Relaxed structures: Fm-3m MgO(100) on Pnma BaCeO3(001)

6 cells of MgO(100) on 1 of BaCeO3(001), with [011] along [100]; the film is strained by +4.9% and −1.3% in the plane and −0.9% along its normal. The learned potential PET-MAD placed the film on the substrate, for up to three pairs of terminations. DFT then relaxed up to 6 Å on each side of the interface, with the rest of the substrate held and the rest of the film rigid, and the same atoms of each slab alone.

The interface (12 Ba, 12 Ce, 54 Mg and 90 O atoms), relaxed in r2SCAN+rVV10:
168
Lattice="6.2092 0 0 0 8.7649 0 0 0 50.4" pbc="T T F"
O 4.169 4.437 7.171
O 4.169 8.705 7.169
O 0.321 2.191 7.567
Ba 2.969 2.19 7.899
Ce 6.001 0.055 8.036
Ce 6.003 4.326 8.035
Ba 2.92 6.574 7.998
O 0.187 6.574 8.182
O 1.745 0.226 9.39
O 1.742 4.152 9.391
O 4.987 0.353 9.919
O 4.986 4.032 9.92
O 3.32 6.574 10.617
Ba 0.192 2.193 11.143
Ce 3.11 4.386 11.123
Ba 6.097 6.573 11.134
Ce 3.11 8.762 11.124
O 2.97 2.192 11.617
O 1.368 4.756 12.524
O 1.368 8.392 12.524
O 4.472 4.756 12.887
O 4.472 8.392 12.887
O 6.108 2.191 13.768
Ba 2.965 6.574 14.222
Ce 0 0 14.264
Ba 3.244 2.191 14.305
Ce 0 4.383 14.264
O 0.101 6.574 14.759
O 1.737 0.373 15.64
O 1.737 4.009 15.64
O 4.842 0.373 16.003
O 4.842 4.009 16.003
O 3.206 6.574 16.884
Ba 0.14 2.191 17.339
Ce 3.105 0 17.38
Ce 3.105 4.383 17.38
Ba 6.07 6.574 17.421
O 3.003 2.191 17.876
O 1.368 4.756 18.757
O 1.368 8.392 18.757
O 4.472 4.756 19.119
O 4.472 8.392 19.119
O 6.06 2.191 20.044
Ba 3.263 2.189 20.51
Ce 6.203 4.383 20.496
Ba 2.991 6.574 20.501
Ce 6.203 8.762 20.497
O 0.171 6.572 20.93
O 1.799 0.42 21.806
O 1.799 3.96 21.805
O 4.768 0.221 22.246
O 4.768 4.157 22.247
O 3.194 6.571 23.25
Ba 5.936 6.57 23.541
Ce 2.911 0.031 23.636
Ba 6.079 2.189 23.576
Ce 2.911 4.345 23.635
O 3.494 2.187 24.136
O 1.045 4.577 24.455
O 1.045 8.56 24.456
Mg 4.096 2.179 26.532
Mg 1.052 5.053 26.468
O 5.671 6.561 26.5
Mg 1.052 8.071 26.468
O 2.638 0.705 26.614
O 5.659 0.756 26.587
O 5.659 3.601 26.585
O 2.636 3.652 26.615
O 2.659 6.561 26.568
Mg 1.069 2.178 26.706
Mg 4.167 5.104 26.734
Mg 4.167 8.018 26.734
Mg 2.606 0.712 28.695
Mg 5.694 0.727 28.682
O 1.051 2.177 28.703
O 4.141 2.178 28.704
Mg 2.606 3.643 28.695
Mg 5.695 3.629 28.682
O 1.04 5.096 28.656
O 4.165 5.11 28.718
Mg 2.565 6.56 28.665
Mg 5.745 6.56 28.676
O 1.04 8.024 28.656
O 4.165 8.01 28.718
O 2.595 0.712 30.768
O 5.707 0.715 30.767
Mg 1.046 2.177 30.773
Mg 4.15 2.177 30.766
O 2.595 3.642 30.768
O 5.707 3.638 30.767
Mg 1.045 5.097 30.762
Mg 4.154 5.104 30.769
O 2.592 6.559 30.759
O 5.713 6.559 30.766
Mg 1.045 8.021 30.762
Mg 4.154 8.014 30.769
Mg 2.599 0.715 32.843
Mg 5.703 0.715 32.843
O 1.046 2.176 32.843
O 4.151 2.176 32.843
Mg 2.599 3.636 32.843
Mg 5.703 3.636 32.843
O 1.046 5.097 32.843
O 4.151 5.097 32.843
Mg 2.599 6.558 32.843
Mg 5.703 6.558 32.843
O 1.046 8.019 32.843
O 4.151 8.019 32.843
O 2.599 0.715 34.917
O 5.703 0.715 34.917
Mg 1.046 2.176 34.917
Mg 4.151 2.176 34.917
O 2.599 3.636 34.917
O 5.703 3.636 34.917
Mg 1.046 5.097 34.917
Mg 4.151 5.097 34.917
O 2.599 6.558 34.917
O 5.703 6.558 34.917
Mg 1.046 8.019 34.917
Mg 4.151 8.019 34.917
Mg 2.599 0.715 36.992
Mg 5.703 0.715 36.992
O 1.046 2.176 36.992
O 4.151 2.176 36.992
Mg 2.599 3.636 36.992
Mg 5.703 3.636 36.992
O 1.046 5.097 36.992
O 4.151 5.097 36.992
Mg 2.599 6.558 36.992
Mg 5.703 6.558 36.992
O 1.046 8.019 36.992
O 4.151 8.019 36.992
O 2.597 0.714 39.053
O 5.702 0.714 39.053
Mg 1.043 2.175 39.068
Mg 4.148 2.175 39.068
O 2.597 3.636 39.053
O 5.702 3.636 39.053
Mg 1.043 5.097 39.068
Mg 4.148 5.097 39.068
O 2.597 6.558 39.053
O 5.702 6.558 39.053
Mg 1.043 8.018 39.068
Mg 4.148 8.018 39.068
Mg 2.597 0.715 41.143
Mg 5.701 0.715 41.143
O 1.044 2.175 41.125
O 4.149 2.175 41.125
Mg 2.597 3.637 41.143
Mg 5.701 3.637 41.143
O 1.044 5.097 41.125
O 4.149 5.097 41.125
Mg 2.597 6.558 41.143
Mg 5.701 6.558 41.143
O 1.044 8.018 41.125
O 4.149 8.018 41.125
O 2.597 0.715 43.229
O 5.702 0.715 43.229
Mg 1.044 2.175 43.208
Mg 4.149 2.175 43.208
O 2.597 3.636 43.229
O 5.702 3.636 43.229
Mg 1.044 5.097 43.208
Mg 4.149 5.097 43.208
O 2.597 6.558 43.229
O 5.702 6.558 43.229
Mg 1.044 8.019 43.208
Mg 4.149 8.019 43.208

The strained slab of Fm-3m MgO(100) alone (54 Mg and 54 O atoms), relaxed in r2SCAN+rVV10:
108
Lattice="6.2092 0 0 0 8.7649 0 0 0 30.24" pbc="T T F"
O 2.575 0.72 6.79
O 5.68 0.72 6.79
Mg 1.023 2.181 6.833
Mg 4.128 2.181 6.833
O 2.575 3.642 6.79
O 5.68 3.642 6.79
Mg 1.023 5.103 6.833
Mg 4.128 5.103 6.833
O 2.575 6.563 6.79
O 5.68 6.563 6.79
Mg 1.023 8.024 6.833
Mg 4.128 8.024 6.833
Mg 2.575 0.72 8.887
Mg 5.68 0.72 8.887
O 1.023 2.181 8.895
O 4.128 2.181 8.895
Mg 2.575 3.642 8.887
Mg 5.68 3.642 8.887
O 1.023 5.103 8.895
O 4.128 5.103 8.895
Mg 2.575 6.563 8.887
Mg 5.68 6.563 8.887
O 1.023 8.024 8.895
O 4.128 8.024 8.895
O 2.575 0.72 10.968
O 5.68 0.72 10.968
Mg 1.023 2.181 10.969
Mg 4.128 2.181 10.969
O 2.575 3.642 10.968
O 5.68 3.642 10.968
Mg 1.023 5.103 10.969
Mg 4.128 5.103 10.969
O 2.575 6.563 10.968
O 5.68 6.563 10.968
Mg 1.023 8.024 10.969
Mg 4.128 8.024 10.969
Mg 2.575 0.72 13.046
Mg 5.68 0.72 13.046
O 1.023 2.181 13.046
O 4.128 2.181 13.046
Mg 2.575 3.642 13.046
Mg 5.68 3.642 13.046
O 1.023 5.103 13.046
O 4.128 5.103 13.046
Mg 2.575 6.563 13.046
Mg 5.68 6.563 13.046
O 1.023 8.024 13.046
O 4.128 8.024 13.046
O 2.575 0.72 15.12
O 5.68 0.72 15.12
Mg 1.023 2.181 15.12
Mg 4.128 2.181 15.12
O 2.575 3.642 15.12
O 5.68 3.642 15.12
Mg 1.023 5.103 15.12
Mg 4.128 5.103 15.12
O 2.575 6.563 15.12
O 5.68 6.563 15.12
Mg 1.023 8.024 15.12
Mg 4.128 8.024 15.12
Mg 2.575 0.72 17.195
Mg 5.68 0.72 17.195
O 1.023 2.181 17.195
O 4.128 2.181 17.195
Mg 2.575 3.642 17.195
Mg 5.68 3.642 17.195
O 1.023 5.103 17.195
O 4.128 5.103 17.195
Mg 2.575 6.563 17.195
Mg 5.68 6.563 17.195
O 1.023 8.024 17.195
O 4.128 8.024 17.195
O 2.574 0.72 19.256
O 5.678 0.72 19.256
Mg 1.02 2.18 19.271
Mg 4.125 2.18 19.271
O 2.574 3.641 19.256
O 5.678 3.641 19.256
Mg 1.02 5.102 19.271
Mg 4.125 5.102 19.271
O 2.574 6.563 19.256
O 5.678 6.563 19.256
Mg 1.02 8.024 19.271
Mg 4.125 8.024 19.271
Mg 2.574 0.72 21.345
Mg 5.678 0.72 21.345
O 1.021 2.18 21.328
O 4.125 2.18 21.328
Mg 2.574 3.642 21.345
Mg 5.678 3.642 21.345
O 1.021 5.102 21.328
O 4.125 5.102 21.328
Mg 2.574 6.564 21.345
Mg 5.678 6.564 21.345
O 1.021 8.024 21.328
O 4.125 8.024 21.328
O 2.574 0.72 23.432
O 5.679 0.72 23.432
Mg 1.021 2.181 23.411
Mg 4.126 2.181 23.411
O 2.574 3.642 23.432
O 5.679 3.642 23.432
Mg 1.021 5.103 23.411
Mg 4.126 5.103 23.411
O 2.574 6.563 23.432
O 5.679 6.563 23.432
Mg 1.021 8.024 23.411
Mg 4.126 8.024 23.411

The interface (12 Ba, 12 Ce, 54 Mg and 90 O atoms), relaxed in r2SCAN+rVV10:
168
Lattice="6.2092 0 0 0 8.7649 0 0 0 50.4" pbc="T T F"
O 2.114 4.449 7.128
O 2.113 8.697 7.126
O 5.881 2.192 7.555
Ce 0.283 0.072 7.997
Ce 0.283 4.31 7.999
Ba 3.34 6.573 7.993
Ba 3.258 2.191 8.052
O 6.104 6.575 8.221
O 4.644 0.202 9.574
O 4.643 4.18 9.575
O 1.418 0.55 9.746
O 1.416 3.826 9.745
O 2.903 6.573 10.591
Ba 6.104 2.191 11.13
Ba 6.164 6.576 11.106
Ce 3.075 0.004 11.151
Ce 3.073 4.38 11.15
O 3.244 2.191 11.655
O 1.368 4.756 12.544
O 1.368 8.392 12.544
O 4.472 4.756 12.907
O 4.472 8.392 12.907
O 6.108 2.191 13.788
Ba 2.965 6.574 14.243
Ce 0 0 14.284
Ba 3.244 2.191 14.325
Ce 0 4.383 14.284
O 0.101 6.574 14.78
O 1.737 0.373 15.661
O 1.737 4.009 15.661
O 4.842 0.373 16.023
O 4.842 4.009 16.023
O 3.206 6.574 16.904
Ce 3.105 0 17.4
Ba 0.14 2.191 17.359
Ce 3.105 4.383 17.4
Ba 6.07 6.574 17.441
O 3.003 2.191 17.896
O 1.368 4.756 18.777
O 1.368 8.392 18.777
O 4.472 4.756 19.14
O 4.472 8.392 19.14
O 0.133 2.192 20.048
Ce 6.18 0.006 20.52
Ce 6.18 4.376 20.52
Ba 3.018 6.574 20.531
Ba 3.024 2.192 20.561
O 6.137 6.573 20.966
O 4.538 0.551 21.978
O 4.535 3.83 21.979
O 1.556 0.217 22.14
O 1.554 4.165 22.141
O 3.074 6.573 23.27
Ba 0.17 2.19 23.552
Ba 0.325 6.571 23.581
Ce 3.36 0.037 23.7
Ce 3.36 4.344 23.7
O 2.733 2.19 24.172
O 5.226 4.6 24.512
O 5.227 8.543 24.511
Mg 5.22 5.063 26.521
O 0.6 6.57 26.545
Mg 5.22 8.077 26.52
O 3.627 0.715 26.647
O 0.607 0.761 26.636
Mg 2.163 2.188 26.562
O 0.606 3.614 26.636
O 3.628 3.661 26.648
O 3.606 6.57 26.61
Mg 5.205 2.188 26.745
Mg 2.1 5.113 26.78
Mg 2.099 8.027 26.78
Mg 0.574 0.737 28.731
Mg 3.66 0.724 28.741
O 5.215 2.188 28.746
Mg 0.574 3.637 28.731
Mg 3.66 3.651 28.741
O 5.227 5.106 28.701
Mg 0.524 6.57 28.727
Mg 3.701 6.57 28.713
O 5.227 8.033 28.701
O 2.128 2.187 28.754
O 2.104 5.119 28.765
O 2.104 8.021 28.765
O 0.561 0.726 30.814
O 3.673 0.722 30.815
Mg 2.119 2.187 30.814
Mg 5.222 2.187 30.82
O 0.561 3.648 30.814
O 3.673 3.652 30.815
Mg 2.115 5.114 30.817
Mg 5.223 5.107 30.81
O 0.556 6.57 30.813
O 3.677 6.57 30.806
Mg 2.115 8.025 30.817
Mg 5.223 8.032 30.81
Mg 0.566 0.726 32.89
Mg 3.671 0.726 32.89
O 2.119 2.187 32.89
O 5.223 2.187 32.89
Mg 0.566 3.648 32.89
Mg 3.671 3.648 32.89
O 2.119 5.109 32.89
O 5.223 5.109 32.89
Mg 0.566 6.569 32.89
Mg 3.671 6.569 32.89
O 2.119 8.03 32.89
O 5.223 8.03 32.89
O 0.566 0.726 34.964
O 3.671 0.726 34.964
Mg 2.119 2.187 34.964
Mg 5.223 2.187 34.964
O 0.566 3.648 34.964
O 3.671 3.648 34.964
Mg 2.119 5.109 34.964
Mg 5.223 5.109 34.964
O 0.566 6.569 34.964
O 3.671 6.569 34.964
Mg 2.119 8.03 34.964
Mg 5.223 8.03 34.964
Mg 0.566 0.726 37.038
Mg 3.671 0.726 37.038
O 2.119 2.187 37.038
O 5.223 2.187 37.038
Mg 0.566 3.648 37.038
Mg 3.671 3.648 37.038
O 2.119 5.109 37.038
O 5.223 5.109 37.038
Mg 0.566 6.569 37.038
Mg 3.671 6.569 37.038
O 2.119 8.03 37.038
O 5.223 8.03 37.038
O 0.565 0.726 39.099
O 3.669 0.726 39.099
Mg 2.115 2.187 39.115
Mg 5.22 2.187 39.115
O 0.565 3.647 39.099
O 3.669 3.647 39.099
Mg 2.115 5.108 39.115
Mg 5.22 5.108 39.115
O 0.565 6.569 39.099
O 3.669 6.569 39.099
Mg 2.115 8.03 39.115
Mg 5.22 8.03 39.115
Mg 0.564 0.727 41.189
Mg 3.669 0.727 41.189
O 2.116 2.187 41.172
O 5.221 2.187 41.172
Mg 0.564 3.648 41.189
Mg 3.669 3.648 41.189
O 2.116 5.108 41.172
O 5.221 5.108 41.172
Mg 0.564 6.57 41.189
Mg 3.669 6.57 41.189
O 2.116 8.03 41.172
O 5.221 8.03 41.172
O 0.565 0.726 43.276
O 3.669 0.726 43.276
Mg 2.116 2.187 43.255
Mg 5.221 2.187 43.255
O 0.565 3.648 43.276
O 3.669 3.648 43.276
Mg 2.116 5.109 43.255
Mg 5.221 5.109 43.255
O 0.565 6.57 43.276
O 3.669 6.57 43.276
Mg 2.116 8.03 43.255
Mg 5.221 8.03 43.255

The interface (12 Ba, 12 Ce, 54 Mg and 90 O atoms), relaxed in r2SCAN+rVV10:
168
Lattice="6.2092 0 0 0 8.7649 0 0 0 50.4" pbc="T T F"
O 2.03 4.409 7.046
O 4.265 8.608 7.158
O 5.993 2.202 7.699
Ba 3.218 2.223 7.98
Ce 0.231 4.331 8.001
Ce 6.077 0.022 8.059
Ba 3.081 6.569 8.088
O 0.172 6.567 8.378
O 1.827 0.322 9.306
O 4.578 4.16 9.506
O 1.424 3.908 9.74
O 5.026 0.201 9.966
O 3.132 6.577 10.701
Ce 3.095 0.003 11.147
Ba 0.049 2.192 11.145
Ce 3.088 4.376 11.16
Ba 6.092 6.571 11.161
O 3.117 2.177 11.645
O 1.368 4.756 12.546
O 1.368 8.392 12.546
O 4.472 4.756 12.908
O 4.472 8.392 12.908
O 6.108 2.191 13.789
Ba 2.965 6.574 14.244
Ce 0 0 14.285
Ba 3.244 2.191 14.326
Ce 0 4.383 14.285
O 0.101 6.574 14.781
O 1.737 0.373 15.662
O 1.737 4.009 15.662
O 4.842 0.373 16.024
O 4.842 4.009 16.024
O 3.206 6.574 16.905
Ce 3.105 0 17.401
Ba 0.14 2.191 17.36
Ce 3.105 4.383 17.401
Ba 6.07 6.574 17.442
O 3.003 2.191 17.897
O 1.368 4.756 18.778
O 1.368 8.392 18.778
O 4.472 4.756 19.141
O 4.472 8.392 19.141
O 0.093 2.179 20.077
Ce 6.165 4.374 20.509
Ba 2.99 6.572 20.512
Ce 0.01 8.756 20.527
Ba 3.11 2.165 20.565
O 6.205 6.569 20.892
O 1.886 0.157 21.778
O 4.522 3.866 21.966
O 1.444 4.247 22.234
O 4.955 0.332 22.413
O 3.366 6.546 23.182
Ba 0.009 6.531 23.513
Ba 0.121 2.257 23.628
Ce 3.257 4.356 23.682
Ce 3.093 8.757 23.669
O 2.772 2.196 23.923
O 5.091 4.492 24.604
O 1.352 8.349 24.607
O 3.345 0.568 26.635
Mg 4.9 4.92 26.596
Mg 1.665 7.901 26.589
Mg 1.796 2.029 26.74
O 0.281 3.443 26.733
O 3.277 3.506 26.719
O 0.181 6.412 26.678
O 3.283 6.412 26.655
O 0.109 0.625 26.766
Mg 4.839 2.048 26.823
Mg 1.746 4.96 26.838
Mg 4.843 7.875 26.817
Mg 0.202 0.578 28.812
Mg 3.279 0.559 28.812
O 1.772 2.022 28.819
O 4.834 2.041 28.838
Mg 0.203 3.489 28.812
Mg 3.313 3.508 28.818
O 1.749 4.964 28.835
O 4.863 4.952 28.785
Mg 0.187 6.416 28.798
Mg 3.297 6.416 28.78
O 1.739 7.88 28.776
O 4.835 7.871 28.824
O 0.195 0.572 30.885
O 3.296 0.568 30.89
Mg 1.753 2.033 30.89
Mg 4.849 2.033 30.894
O 0.199 3.494 30.887
O 3.302 3.499 30.892
Mg 1.75 4.959 30.895
Mg 4.854 4.958 30.879
O 0.194 6.418 30.884
O 3.298 6.417 30.881
Mg 1.745 7.873 30.88
Mg 4.847 7.874 30.891
Mg 0.196 0.573 32.964
Mg 3.3 0.573 32.964
O 1.748 2.034 32.964
O 4.853 2.034 32.964
Mg 0.196 3.495 32.964
Mg 3.3 3.495 32.964
O 1.748 4.956 32.964
O 4.853 4.956 32.964
Mg 0.196 6.416 32.964
Mg 3.3 6.416 32.964
O 1.748 7.877 32.964
O 4.853 7.877 32.964
O 0.196 0.573 35.038
O 3.3 0.573 35.038
Mg 1.748 2.034 35.038
Mg 4.853 2.034 35.038
O 0.196 3.495 35.038
O 3.3 3.495 35.038
Mg 1.748 4.956 35.038
Mg 4.853 4.956 35.038
O 0.196 6.416 35.038
O 3.3 6.416 35.038
Mg 1.748 7.877 35.038
Mg 4.853 7.877 35.038
Mg 0.196 0.573 37.112
Mg 3.3 0.573 37.112
O 1.748 2.034 37.112
O 4.853 2.034 37.112
Mg 0.196 3.495 37.112
Mg 3.3 3.495 37.112
O 1.748 4.956 37.112
O 4.853 4.956 37.112
Mg 0.196 6.416 37.112
Mg 3.3 6.416 37.112
O 1.748 7.877 37.112
O 4.853 7.877 37.112
O 0.194 0.573 39.173
O 3.299 0.573 39.173
Mg 1.745 2.033 39.189
Mg 4.85 2.033 39.189
O 0.194 3.494 39.173
O 3.299 3.494 39.173
Mg 1.745 4.955 39.189
Mg 4.85 4.955 39.189
O 0.194 6.416 39.173
O 3.299 6.416 39.173
Mg 1.745 7.877 39.189
Mg 4.85 7.877 39.189
O 1.746 2.033 41.246
O 4.85 2.033 41.246
O 1.746 4.955 41.246
O 4.85 4.955 41.246
O 1.746 7.877 41.246
O 4.85 7.877 41.246
Mg 0.194 0.573 41.263
Mg 3.299 0.573 41.263
Mg 0.194 3.495 41.263
Mg 3.299 3.495 41.263
Mg 0.194 6.417 41.263
Mg 3.299 6.417 41.263
O 0.195 0.573 43.35
O 3.299 0.573 43.35
Mg 1.746 2.034 43.329
Mg 4.851 2.034 43.329
O 0.195 3.495 43.35
O 3.299 3.495 43.35
Mg 1.746 4.955 43.329
Mg 4.851 4.955 43.329
O 0.195 6.416 43.35
O 3.299 6.416 43.35
Mg 1.746 7.877 43.329
Mg 4.851 7.877 43.329
